Relaxed structures: R32 Ni3Se2(10-11) on P63mc InN(11-20)

2 cells of Ni3Se2(10-11) on 1 of InN(11-20), with [10-1-2] along [0001]; the film is strained by +2.9% and −2.9% in the plane and +0.2% along its normal. The learned potential PET-MAD placed the film on the substrate, for up to three pairs of terminations. DFT then relaxed up to 6 Å on each side of the interface, with the rest of the substrate held and the rest of the film rigid, and the same atoms of each slab alone.

The interface (26 In, 26 N, 18 Ni and 12 Se atoms), relaxed in r2SCAN+rVV10:
82
Lattice="5.723 0 0 0 6.1322 0 0 0 48" pbc="T T F"
N 0.712 1.997 7.062
N 3.573 4.13 7.065
In 2.737 2.245 7.312
In 5.599 3.882 7.315
In 0.01 0.993 8.815
In 2.872 5.137 8.817
N 3.57 1.031 8.86
N 0.709 5.1 8.86
N 0.695 2.032 10.616
N 3.556 4.099 10.617
In 2.865 2.053 10.654
In 0.003 4.077 10.655
In 0.011 1.022 12.396
N 3.566 1.022 12.396
N 0.705 5.11 12.396
In 2.872 5.11 12.396
N 0.705 2.044 14.166
In 2.872 2.044 14.166
In 0.011 4.088 14.166
N 3.566 4.088 14.166
In 0.011 1.022 15.936
N 3.566 1.022 15.936
N 0.705 5.11 15.936
In 2.872 5.11 15.936
N 0.705 2.044 17.706
In 2.872 2.044 17.706
In 0.011 4.088 17.706
N 3.566 4.088 17.706
In 0.011 1.022 19.476
N 3.566 1.022 19.476
N 0.705 5.11 19.476
In 2.872 5.11 19.476
N 0.705 2.044 21.247
In 2.872 2.044 21.247
In 0.011 4.088 21.247
N 3.566 4.088 21.247
In 0.011 1.022 23.017
N 3.566 1.022 23.017
N 0.705 5.11 23.017
In 2.872 5.11 23.017
In 5.719 4.06 24.74
N 0.691 2.022 24.808
In 2.857 2.05 24.769
N 3.554 4.096 24.81
N 3.551 1.034 26.548
N 0.715 5.086 26.506
In 5.707 0.967 26.57
In 2.865 5.134 26.593
In 5.654 3.947 28.101
In 2.808 2.137 28.231
N 0.697 1.955 28.326
N 3.579 4.132 28.376
Se 3.979 0.861 30.325
Ni 0.421 1.759 30.259
Ni 3.349 4.705 30.257
Se 1.127 4.1 30.486
Ni 2.599 2.512 31.325
Ni 5.461 5.618 31.465
Ni 4.718 1.753 32.411
Se 1.204 1.027 32.455
Se 4.069 4.034 32.474
Ni 1.914 4.874 32.493
Se 3.931 1.01 34.511
Ni 0.42 1.794 34.531
Se 1.075 4.08 34.529
Ni 3.3 4.849 34.548
Ni 2.565 2.602 35.581
Ni 5.427 5.668 35.581
Se 1.213 1.011 36.645
Ni 4.715 1.793 36.627
Se 4.075 4.077 36.645
Ni 1.853 4.859 36.627
Se 3.911 1.035 38.689
Ni 0.471 1.772 38.698
Se 1.05 4.101 38.689
Ni 3.333 4.838 38.698
Ni 2.533 2.649 39.8
Ni 5.394 5.715 39.8
Ni 4.738 1.974 40.649
Ni 1.876 5.04 40.649
Se 1.124 1.08 40.936
Se 3.986 4.146 40.936

The strained slab of R32 Ni3Se2(10-11) alone (18 Ni and 12 Se atoms), relaxed in r2SCAN+rVV10:
30
Lattice="5.723 0 0 0 6.1322 0 0 0 24" pbc="T T F"
Se 4.07 1.05 6.661
Se 1.208 4.116 6.661
Ni 0.46 1.934 6.925
Ni 3.321 5 6.925
Ni 2.657 2.609 7.78
Ni 5.518 5.675 7.78
Se 1.28 1 8.891
Ni 4.739 1.756 8.876
Se 4.142 4.066 8.891
Ni 1.877 4.822 8.876
Se 3.973 0.979 10.934
Se 1.111 4.045 10.934
Ni 0.465 1.757 10.957
Ni 3.327 4.823 10.957
Ni 2.606 2.571 12.001
Ni 5.468 5.637 12.001
Ni 4.756 1.762 13.047
Ni 1.895 4.828 13.047
Se 1.254 0.979 13.065
Se 4.116 4.045 13.065
Se 3.953 1.003 15.11
Ni 0.512 1.741 15.118
Se 1.091 4.069 15.11
Ni 3.374 4.807 15.118
Ni 2.574 2.618 16.22
Ni 5.436 5.684 16.22
Ni 4.779 1.942 17.069
Ni 1.917 5.008 17.069
Se 1.165 1.048 17.357
Se 4.027 4.114 17.357
